Relaxed structures from a DFT study of an N vacancy near the interface of amorphous Al2O3 on amorphous Si3N4

They can include metastable forms and reference structures, such as a clean host or a free molecule. Learned potentials proposed many of the starting structures, and made any amorphous part.

A periodic cell (Al52N71O78Si54, charge -1), relaxed in HSE06:
255
Lattice="11 0 0 0 11 0 0 0 22.616" pbc="T T T"
Si 5.916 1.044 0.015
O 0.122 4.687 0.227
Si 0.853 6.172 0.161
N 4.48 5.061 0.288
N 10.796 1.926 0.416
N 0.118 10.223 0.435
O 0.017 7.517 0.504
Si 6.023 4.421 0.616
Si 10.132 8.868 0.7
Al 2.01 9.885 0.73
N 2.359 3.22 0.765
O 8.682 0.58 1.094
Si 3.217 1.713 1.051
Al 9.027 2.354 1.09
N 2.161 6.047 1.216
N 1.991 0.602 1.314
Si 3.163 4.654 1.276
N 6.899 9.137 1.389
Si 0.338 0.624 1.508
Si 3.27 7.336 1.462
N 6.163 0.675 1.703
N 8.835 6.024 1.691
Si 7.538 10.719 1.935
N 2.45 8.708 2.051
N 6.438 4.696 2.313
N 9.498 8.989 2.252
N 4.053 1.857 2.544
N 4.66 7.038 2.458
Si 5.845 8.368 2.535
Si 8.653 7.482 2.619
N 8.871 3.164 2.746
Si 8.144 4.737 2.651
Si 5.007 0.46 2.96
N 3.691 4.481 2.962
N 10.919 0.33 3.139
N 4.829 9.662 3.063
Si 5.115 5.459 3.154
N 7.088 7.496 3.347
Si 3.188 9.355 3.448
Si 9.698 10.133 3.574
N 8.096 10.797 3.609
Si 3.375 2.934 3.699
N 2.79 10.972 3.911
N 1.681 2.527 3.97
Si 1.312 0.86 4.068
N 9.474 7.228 4.056
N 0.364 4.953 4.151
N 5.641 0.746 4.515
Si 8.872 3.14 4.482
N 8.426 4.984 4.46
Si 10.141 5.837 4.697
Si 7.238 6.439 4.703
N 5.704 5.64 4.789
Si 7.239 0.452 4.959
Si 0.718 3.591 4.985
N 2.782 8.827 5.115
N 10.031 9.524 5.159
N 7.699 2.201 5.31
N 4.028 2.796 5.336
N 10.247 2.821 5.527
Si 9.327 7.993 5.592
Si 2.701 10.521 5.587
N 1.15 0.281 5.708
Si 4.899 1.393 5.871
N 7.63 7.481 5.997
N 10.255 6.707 6.219
N 7.216 10.32 6.329
Si 5.208 5.535 6.411
Si 10.872 10.434 6.358
N 1.512 3.739 6.517
Si 2.965 7.854 6.473
N 3.818 0.294 6.607
Si 3.18 3.447 6.686
N 4.635 7.246 6.719
Si 7.181 2.906 6.819
N 3.796 4.962 7.048
N 9.74 0.519 7.062
Si 7.185 8.678 7.078
N 6.044 1.642 7.176
Si 10.042 2.182 7.185
N 1.857 6.748 7.227
N 6.284 4.385 7.263
Si 8.364 10.704 7.541
Si 0.178 6.521 7.571
N 0.452 9.434 7.619
N 8.79 9.007 7.666
N 8.623 2.885 7.835
N 3.198 8.992 7.841
N 3.498 2.535 8.124
Si 0.888 3.937 8.134
Si 3.533 0.842 8.208
Si 2.944 5.847 8.234
Si 4.563 8.007 8.239
N 0.261 2.396 8.481
N 10.702 5.084 8.464
N 6.188 8.439 8.556
Si 10.167 8.868 8.614
Si 1.832 9.661 8.627
N 2.052 0.33 8.815
Si 6.26 1.118 8.815
N 7.608 0.05 9.045
Si 6.035 4.071 9.03
N 10.693 7.378 8.975
N 2.156 4.613 9.071
N 4.769 0.486 9.37
N 3.83 6.89 9.385
Si 8.284 3.25 9.488
N 6.696 2.555 9.567
Si 3.264 3.437 9.591
N 7.5 4.816 9.588
Si 1.192 1.545 9.681
Si 10.587 6.038 9.949
N 4.668 4.315 10.004
N 9.918 9.802 9.966
Si 6.196 8.45 10.291
N 1.61 9.159 10.262
Si 8.385 10.336 10.429
N 2.34 2.461 10.632
Al 3.075 8.131 10.692
N 9.345 3.079 10.826
O 6.302 6.759 10.841
N 4.705 9.115 10.839
Si 7.669 5.749 10.902
O 9.212 6.207 10.909
Si 4.583 10.86 10.943
N 0.275 0.844 10.972
Al 4.569 5.817 11.034
Si 0.302 10.056 10.95
O 0.709 5.906 11.072
N 7.48 9.056 11.197
Si 9.841 1.606 11.568
N 8.652 0.441 11.664
O 3.254 0.124 11.914
O 3.434 6.911 11.935
N 5.68 0.438 12.126
Al 2.655 1.771 12.315
Al 9.23 4.001 12.432
O 7.673 4.983 12.434
O 10.981 9.595 12.419
O 4.962 5.193 12.8
Al 0.945 5.797 12.771
Al 7.361 0.314 12.891
Al 7.31 8.466 12.974
O 3.994 2.776 13.089
O 9.811 2.327 13.182
O 10.572 4.704 13.263
Al 5.347 1.758 13.444
O 1.997 4.449 13.368
Al 4.766 10.234 13.397
Al 4.313 7.244 13.464
O 6.176 7.242 13.475
O 1.429 1.709 13.715
O 1.121 7.198 13.701
Al 9.934 9.724 13.715
Al 6.5 5.489 13.82
O 8.884 8.263 13.796
O 7.083 1.779 13.924
Al 0.638 3.369 13.936
O 3.945 8.855 13.894
O 6.625 9.851 13.888
Al 3.698 4.409 13.962
O 8.744 10.911 14.249
O 4.471 0.583 14.475
O 3.811 6.174 14.775
Al 8.8 1.711 14.861
O 0.273 9.862 14.884
Al 0.868 8.193 15.02
Al 0.99 0.536 15.062
O 5.946 4.264 15.122
O 7.876 5.946 15.064
Al 8.815 7.404 15.393
O 8.75 3.412 15.521
Al 7.477 10.266 15.565
O 10.494 1.258 15.721
O 0.553 3.556 15.703
O 3.397 3.693 15.678
O 10.523 7.383 15.954
O 2.33 0.122 16.109
Al 4.253 0.256 16.196
Al 7.445 4.554 16.192
Al 3.089 6.767 16.233
O 2.185 8.283 16.182
O 8.108 8.759 16.312
O 8.16 0.859 16.434
O 6.029 10.707 16.416
Al 4.963 3.464 16.544
O 1.743 5.691 16.594
Al 10.071 3.544 16.697
Al 1.974 3.939 16.699
O 4.851 1.752 16.903
Al 0.16 6.292 17.201
Al 6.603 1.308 17.3
O 6.762 3.193 17.349
Al 2.332 9.709 17.265
Al 9.904 0.799 17.376
O 9.817 5.165 17.353
O 6.738 5.671 17.474
O 3.995 10.073 17.549
O 4.129 6.838 17.633
O 9.552 2.461 18.009
O 9.598 10.158 18.02
O 4.511 4.168 18.115
Al 5.841 6.974 18.167
Al 8.242 8.916 18.206
O 0.486 0.786 18.34
O 1.463 3.418 18.302
O 6.371 8.602 18.264
O 1.366 9.244 18.614
Al 5.417 10.083 18.62
O 6.71 0.358 18.831
Al 6.275 4.401 18.835
O 0.789 6.409 18.827
O 9.027 7.396 18.774
Al 9.221 5.724 19.349
Al 3.697 6.164 19.269
Al 10.987 10.263 19.278
Al 1.439 1.916 19.404
O 7.925 4.52 19.453
Al 9.062 3.159 19.558
O 3.225 1.78 19.673
Al 3.992 3.348 19.659
O 5.423 6.102 19.739
O 10.321 4.389 19.817
Al 1.076 4.784 19.933
Al 1.289 7.783 19.88
O 2.925 4.775 19.975
O 3.106 7.653 20.008
O 8.076 9.377 19.997
O 4.449 10.187 20.104
O 5.664 3.369 20.209
Al 7.904 0.215 20.297
O 9.782 0.229 20.438
O 8.068 2.047 20.445
O 10.883 8.757 20.405
Al 9.242 8.122 20.573
O 1.359 0.535 20.68
Al 3.275 0.352 20.928
O 1.087 3.127 20.921
O 9.123 6.394 21.072
Al 4.05 8.749 21.138
O 1.131 6.287 21.172
O 5.817 8.155 21.361
Al 6.866 2.909 21.584
Al 10.912 0.501 21.694
O 6.779 10.796 21.718
O 2.773 9.765 21.808
Al 5.265 6.504 21.934
Al 7.049 9.103 22.192
O 8.867 8.717 22.264
N 4.188 1.106 22.395
O 6.814 5.805 22.419
O 8.52 3.665 22.546
Al 8.585 5.501 22.53
Si 0.864 3.242 22.563
O 3.894 7.606 22.57

A periodic cell (Al104N144O156Si108), relaxed in HSE06:
512
Lattice="11 11 0 -11 11 0 0 0 22.616" pbc="T T T"
Si 0.875 6.192 0.144
Si 0.875 17.192 0.144
O 0.111 4.734 0.228
Si -5.161 12.136 0.228
Si 5.839 12.136 0.228
N -4.388 13.679 0.218
N 6.611 13.679 0.218
O 0.111 15.734 0.228
N 4.527 4.846 0.271
N 4.527 15.846 0.271
N -0.266 1.922 0.411
N 0.125 10.229 0.441
N -0.266 12.922 0.411
N 0.125 21.229 0.441
O 0.012 7.518 0.503
O 0.012 18.518 0.503
Si -0.864 8.883 0.714
Si -0.864 19.883 0.714
N 2.288 3.221 0.78
Al -8.994 9.896 0.753
Al 2.006 9.896 0.753
N 2.288 14.221 0.78
Si -5.003 15.197 0.757
Si 5.997 15.197 0.757
Al -2.203 2.366 0.962
Al -2.204 13.366 0.962
O -2.391 11.562 1.106
O 8.609 11.562 1.106
Si -7.828 12.741 1.071
Si 3.172 12.741 1.071
N 2.197 6.029 1.177
N 2.197 17.029 1.177
Si 3.15 4.613 1.28
N -9.032 11.614 1.329
N 1.968 11.614 1.329
Si 3.15 15.613 1.28
Si 3.302 7.313 1.41
N -4.096 9.129 1.389
N 6.904 9.129 1.389
Si 3.302 18.313 1.41
Si 0.3 0.652 1.512
Si 0.3 11.652 1.512
N -2.233 6.04 1.663
N -2.233 17.04 1.663
N -4.925 11.573 1.807
N 6.075 11.573 1.807
N -8.517 8.678 2.022
N 2.482 8.678 2.022
Si -3.496 10.699 1.987
Si 7.504 10.699 1.987
N -4.57 4.661 2.337
N -1.496 8.986 2.264
N -4.57 15.661 2.337
N -1.496 19.986 2.264
N -6.312 6.996 2.39
N 4.688 6.996 2.39
Si -5.15 8.344 2.525
Si 5.85 8.344 2.525
N -6.956 12.875 2.545
N 4.044 12.875 2.545
Si -2.359 7.493 2.619
Si -2.359 18.493 2.619
N -2.17 3.165 2.68
Si -2.857 4.744 2.663
N -2.17 14.165 2.68
Si -2.857 15.744 2.663
N 3.677 4.483 2.969
Si -6.109 11.398 3.045
Si 4.891 11.398 3.045
N 3.677 15.483 2.969
N -0.076 0.316 3.144
N -6.173 9.585 3.123
N 4.827 9.585 3.123
N -0.076 11.316 3.144
Si 5.099 5.456 3.166
Si 5.099 16.456 3.166
N -3.92 7.476 3.346
N 7.08 7.476 3.346
Si -7.815 9.288 3.46
Si 3.185 9.288 3.46
Si -1.301 10.128 3.588
Si 9.699 10.128 3.588
N -2.907 10.781 3.635
N 8.093 10.781 3.635
Si -7.63 13.936 3.714
Si 3.37 13.936 3.714
N -8.147 10.953 3.895
N 2.853 10.953 3.895
N 1.684 2.509 3.971
N -1.537 7.208 4.05
N 1.684 13.509 3.971
N -1.537 18.208 4.05
N 0.356 4.932 4.128
Si -9.665 11.839 4.051
Si 1.335 11.838 4.051
N 0.356 15.932 4.128
Si -2.141 3.11 4.436
N -2.578 4.969 4.446
Si -2.141 14.11 4.436
N -2.578 15.969 4.446
N -5.387 11.722 4.546
N 5.613 11.722 4.546
Si -0.857 5.822 4.692
Si -3.763 6.435 4.709
Si -0.857 16.822 4.692
Si -3.763 17.435 4.709
N -5.304 5.642 4.787
N -5.304 16.642 4.787
Si 0.707 3.573 4.974
Si -3.781 11.442 4.972
Si 7.219 11.442 4.972
Si 0.707 14.573 4.974
N -8.246 8.8 5.115
N 2.754 8.8 5.115
N -0.962 9.502 5.16
N -0.962 20.502 5.16
N -3.317 13.195 5.291
N 7.683 13.195 5.291
N -6.976 13.795 5.344
N 4.024 13.795 5.344
N -0.767 2.8 5.494
N -0.767 13.8 5.494
Si -1.673 7.977 5.591
Si -8.276 10.497 5.591
Si 2.724 10.497 5.591
Si -1.673 18.977 5.591
N -9.831 11.24 5.677
N 1.169 11.24 5.677
Si -6.106 12.396 5.895
Si 4.894 12.396 5.895
N -3.37 7.475 5.998
N -3.37 18.475 5.998
N -0.746 6.686 6.211
N -0.746 17.686 6.211
N -3.789 10.313 6.339
N 7.211 10.312 6.339
Si 5.198 5.528 6.414
Si -0.119 10.418 6.352
Si 5.198 16.528 6.414
Si -0.119 21.418 6.352
N 1.496 3.729 6.511
Si 2.95 7.834 6.481
N 1.495 14.729 6.511
Si 2.951 18.834 6.481
N -7.183 11.285 6.617
N 3.817 11.285 6.617
Si 3.165 3.442 6.69
N -6.374 7.237 6.716
N 4.626 7.237 6.716
Si 3.165 14.442 6.69
Si -3.819 13.907 6.807
Si 7.181 13.907 6.807
N -1.254 11.509 7.045
N 9.746 11.509 7.045
N 3.786 4.956 7.05
Si -3.815 8.673 7.084
Si 7.185 8.673 7.084
N 3.786 15.956 7.05
Si -0.961 2.173 7.166
N 1.845 6.734 7.236
N -4.95 12.644 7.179
N 6.05 12.644 7.179
Si -0.961 13.173 7.166
N 1.845 17.734 7.236
N -4.718 15.384 7.256
N 6.282 15.384 7.256
Si -2.63 10.697 7.54
Si 8.37 10.697 7.54
Si 0.166 6.506 7.574
N 0.452 9.423 7.619
Si 0.166 17.506 7.574
N 0.452 20.423 7.619
N -2.21 9 7.667
N 8.79 9 7.667
N -2.376 2.883 7.819
N -7.808 8.983 7.835
N 3.192 8.983 7.835
N -2.376 13.883 7.819
Si 0.879 3.925 8.135
N -7.507 13.527 8.122
N 3.493 13.526 8.122
Si 0.879 14.925 8.135
Si 2.936 5.838 8.242
Si -6.441 7.999 8.236
Si 4.559 7.999 8.236
Si -7.471 11.834 8.216
Si 3.529 11.834 8.216
Si 2.936 16.838 8.242
N 0.256 2.381 8.471
N -0.305 5.072 8.472
N 0.256 13.381 8.471
N -0.305 16.072 8.472
N -4.816 8.431 8.557
N 6.184 8.431 8.557
Si -0.834 8.861 8.616
Si -9.171 9.651 8.629
Si 1.829 9.651 8.629
Si -0.834 19.861 8.616
N -8.951 11.319 8.817
N 2.049 11.319 8.817
Si -4.734 12.117 8.818
Si 6.266 12.117 8.818
N -0.325 7.365 8.973
N -3.383 11.049 9.044
N 7.616 11.049 9.044
Si -4.963 15.068 9.028
Si 6.037 15.068 9.028
N -0.325 18.365 8.973
N 2.149 4.598 9.072
N 2.149 15.599 9.072
N 3.825 6.885 9.387
N -6.228 11.484 9.37
N 4.772 11.484 9.37
N 3.825 17.884 9.387
Si -2.71 3.25 9.477
Si -2.71 14.251 9.477
Si 3.263 3.428 9.59
N -3.498 4.817 9.582
N -4.298 13.556 9.566
N 6.702 13.556 9.566
Si 3.263 14.428 9.59
N -3.498 15.817 9.582
Si 1.188 1.536 9.676
Si 1.187 12.536 9.676
Si -0.413 6.03 9.953
N -1.08 9.795 9.969
N -6.333 15.31 10.001
N 4.667 15.31 10.001
Si -0.413 17.03 9.953
N -1.08 20.795 9.969
Si -4.805 8.444 10.292
Si 6.195 8.444 10.292
N 1.609 9.149 10.263
N 1.609 20.149 10.263
Si -2.612 10.333 10.43
Si 8.388 10.333 10.43
N 2.341 2.448 10.628
N 2.341 13.448 10.628
Al -7.926 8.122 10.695
Al 3.073 8.122 10.695
N -1.652 3.076 10.817
O -4.699 6.754 10.843
O 6.301 6.754 10.843
N -6.295 9.109 10.844
N 4.705 9.109 10.844
N -1.652 14.076 10.817
Si -3.334 5.743 10.903
O -1.781 6.175 10.927
Si -6.413 10.854 10.939
Si 4.587 10.854 10.939
Si -3.334 16.744 10.903
O -1.781 17.175 10.927
N 0.277 0.838 10.973
Al 4.57 5.812 11.034
Si 0.304 10.049 10.952
N 0.277 11.838 10.973
Al 4.57 16.812 11.034
Si 0.304 21.049 10.952
O 0.719 5.917 11.07
O 0.719 16.917 11.07
N -3.521 9.054 11.198
N 7.479 9.054 11.198
Si -1.157 1.605 11.562
Si -1.157 12.604 11.562
N -2.342 11.436 11.668
N 8.657 11.436 11.668
O 3.438 6.906 11.942
O -7.737 11.111 11.928
O 3.263 11.11 11.928
O 3.438 17.906 11.942
N -5.318 11.435 12.119
N 5.682 11.435 12.119
Al -8.346 12.762 12.309
Al 2.654 12.762 12.309
Al -1.767 4.015 12.414
O -3.334 4.983 12.441
O -0.01 9.587 12.423
Al -1.767 15.015 12.414
O -3.334 15.983 12.441
O -0.01 20.587 12.423
O 4.963 5.18 12.806
Al 0.943 5.804 12.769
O 4.964 16.18 12.806
Al 0.943 16.804 12.769
Al -3.642 11.31 12.886
Al 7.358 11.31 12.886
Al -3.695 8.469 12.976
Al 7.305 8.469 12.976
O -7.009 13.77 13.087
O 3.991 13.77 13.087
O -1.18 2.333 13.177
O -1.18 13.333 13.177
O -0.432 4.712 13.26
O -0.432 15.712 13.26
O 1.99 4.447 13.354
Al -6.257 10.239 13.384
Al 4.743 10.239 13.384
Al -5.652 12.753 13.43
Al 5.347 12.753 13.43
O 1.99 15.447 13.354
O -4.831 7.245 13.476
O 6.169 7.245 13.476
Al -6.694 7.253 13.472
Al 4.306 7.253 13.472
O 1.432 1.708 13.709
O 1.134 7.193 13.716
Al -1.063 9.727 13.713
O 1.432 12.708 13.709
O 1.134 18.193 13.716
Al -1.063 20.727 13.713
Al -4.506 5.497 13.82
O -2.121 8.273 13.807
Al -4.506 16.497 13.82
O -2.121 19.273 13.807
Al 0.629 3.365 13.914
Al 3.683 4.409 13.94
O -7.064 8.86 13.91
O 3.936 8.86 13.91
O -4.379 9.854 13.891
O 6.621 9.854 13.891
O -3.918 12.779 13.921
O 7.082 12.779 13.921
Al 0.629 14.365 13.914
Al 3.683 15.409 13.94
O -2.254 10.912 14.25
O 8.745 10.912 14.25
O -6.519 11.583 14.478
O 4.481 11.583 14.478
O 3.817 6.172 14.782
Al -2.199 12.715 14.837
Al 8.801 12.715 14.837
O 3.817 17.172 14.782
O 0.278 9.863 14.888
O 0.277 20.863 14.888
Al 0.883 8.199 15.025
Al -10.003 11.536 15.048
Al 0.997 11.536 15.048
Al 0.883 19.199 15.025
O -3.135 5.975 15.087
O -3.135 16.975 15.087
O -5.039 15.288 15.155
O 5.961 15.288 15.155
Al -2.182 7.427 15.405
Al -2.182 18.427 15.405
O -2.252 3.424 15.49
O -2.252 14.424 15.49
Al -3.528 10.267 15.555
Al 7.472 10.267 15.555
O -0.498 1.259 15.708
O 0.555 3.568 15.689
O 3.391 3.688 15.663
O -0.498 12.259 15.708
O 0.555 14.568 15.689
O 3.391 14.688 15.663
O -0.473 7.398 15.963
O -0.473 18.398 15.963
O -8.665 11.129 16.106
O 2.335 11.129 16.106
Al -3.53 4.576 16.187
Al 3.101 6.764 16.243
O 2.198 8.283 16.199
Al -6.741 11.261 16.197
Al 4.259 11.261 16.197
Al -3.53 15.576 16.187
Al 3.101 17.765 16.243
O 2.198 19.283 16.199
O -2.895 8.775 16.334
O 8.104 8.775 16.334
O -4.968 10.692 16.441
O 6.032 10.692 16.441
O -2.835 11.87 16.426
O 8.165 11.87 16.426
Al -6.046 14.468 16.505
Al 4.954 14.468 16.505
Al -0.932 3.573 16.647
O 1.75 5.685 16.593
Al -0.932 14.573 16.647
O 1.75 16.685 16.593
Al 1.975 3.934 16.69
Al 1.975 14.934 16.69
O -6.115 12.764 16.878
O 4.885 12.764 16.878
Al 0.164 6.29 17.187
Al 0.164 17.29 17.187
O -1.219 5.186 17.335
Al -8.672 9.722 17.266
Al 2.328 9.722 17.266
Al -4.383 12.306 17.288
Al 6.617 12.306 17.288
O -1.219 16.186 17.335
Al -1.089 11.81 17.356
Al 9.912 11.81 17.356
O -4.181 14.194 17.356
O 6.819 14.194 17.356
O -4.206 5.674 17.566
O -7.02 10.116 17.588
O 3.98 10.116 17.588
O -4.206 16.674 17.566
O 4.148 6.82 17.654
O 4.148 17.82 17.654
O -1.408 2.49 17.966
O -1.408 13.49 17.966
O -1.442 10.194 18.058
O 9.558 10.194 18.058
O -6.45 15.154 18.097
O 4.55 15.154 18.097
Al -5.156 6.971 18.232
Al 5.844 6.971 18.232
Al -2.798 8.959 18.224
Al 8.202 8.959 18.224
O 1.498 3.421 18.311
O -4.642 8.607 18.301
O 6.358 8.607 18.301
O 1.498 14.421 18.311
O 0.479 0.807 18.361
O 0.479 11.807 18.361
O 1.333 9.271 18.6
Al -5.585 10.103 18.631
Al 5.415 10.103 18.631
O 1.333 20.271 18.6
Al -4.694 15.327 18.746
Al 6.306 15.327 18.746
O 0.811 6.439 18.804
O -2.037 7.441 18.82
O -4.295 11.386 18.837
O 6.705 11.386 18.837
O 0.811 17.439 18.804
O -2.037 18.441 18.82
Al 3.656 6.224 19.297
Al -0.03 10.288 19.282
Al 3.656 17.224 19.297
Al -0.03 21.288 19.282
Al 1.473 1.914 19.42
Al -1.824 5.769 19.38
Al 1.473 12.914 19.42
Al -1.824 16.769 19.38
Al -1.795 3.153 19.524
Al -1.795 14.153 19.524
O -3.09 4.466 19.603
O -3.089 15.466 19.603
O -7.739 12.795 19.699
O 3.261 12.795 19.699
Al -6.987 14.373 19.657
Al 4.013 14.373 19.657
O -0.662 4.473 19.765
O -5.634 6.16 19.836
O 5.366 6.16 19.836
O -0.662 15.473 19.765
Al 1.094 4.808 19.919
Al 1.266 7.821 19.855
Al 1.094 15.808 19.919
Al 1.266 18.821 19.855
O 2.939 4.794 19.975
O 3.078 7.724 19.994
O 2.939 15.794 19.975
O 3.078 18.724 19.994
O -2.999 9.447 20.078
O 8.001 9.447 20.078
O -6.485 10.166 20.158
O 4.515 10.166 20.158
O -5.302 14.427 20.194
O 5.698 14.427 20.194
Al -3.103 11.288 20.299
Al 7.897 11.288 20.299
O -0.143 8.781 20.4
O -2.887 13.084 20.363
O 8.113 13.084 20.363
O -0.143 19.781 20.4
O -1.211 11.258 20.454
O 9.789 11.258 20.454
Al -1.793 8.181 20.602
Al -1.793 19.181 20.602
O -9.598 11.526 20.7
O 1.402 11.526 20.7
O 1.034 3.141 20.915
O 1.034 14.141 20.915
Al -7.675 11.349 20.963
Al 3.325 11.349 20.963
O -1.922 6.45 21.085
O -1.922 17.45 21.085
O 1.132 6.311 21.152
Al -6.9 8.706 21.173
Al 4.1 8.706 21.173
Al -3.781 14.405 21.223
Al 7.219 14.405 21.223
O 1.132 17.311 21.152
O -5.089 8.099 21.47
O 5.911 8.099 21.47
Al -0.064 0.512 21.701
Al -0.064 11.512 21.701
O -4.249 11.062 21.795
O 6.751 11.062 21.795
Al -5.673 6.34 21.854
Al 5.327 6.34 21.854
O -8.125 9.77 21.888
O 2.875 9.77 21.888
O -4.164 5.266 22.213
Al -3.942 9.241 22.184
Al 7.058 9.241 22.184
O -4.164 16.266 22.213
O -2.214 3.735 22.279
O -2.131 8.779 22.281
O -2.214 14.735 22.279
O -2.132 19.779 22.281
N -6.809 12.204 22.404
N 4.191 12.204 22.404
Al -2.289 5.487 22.526
O -7.083 7.451 22.489
O 3.917 7.451 22.489
Al -2.289 16.487 22.526
Si 0.79 3.25 22.572
Si 0.79 14.25 22.572
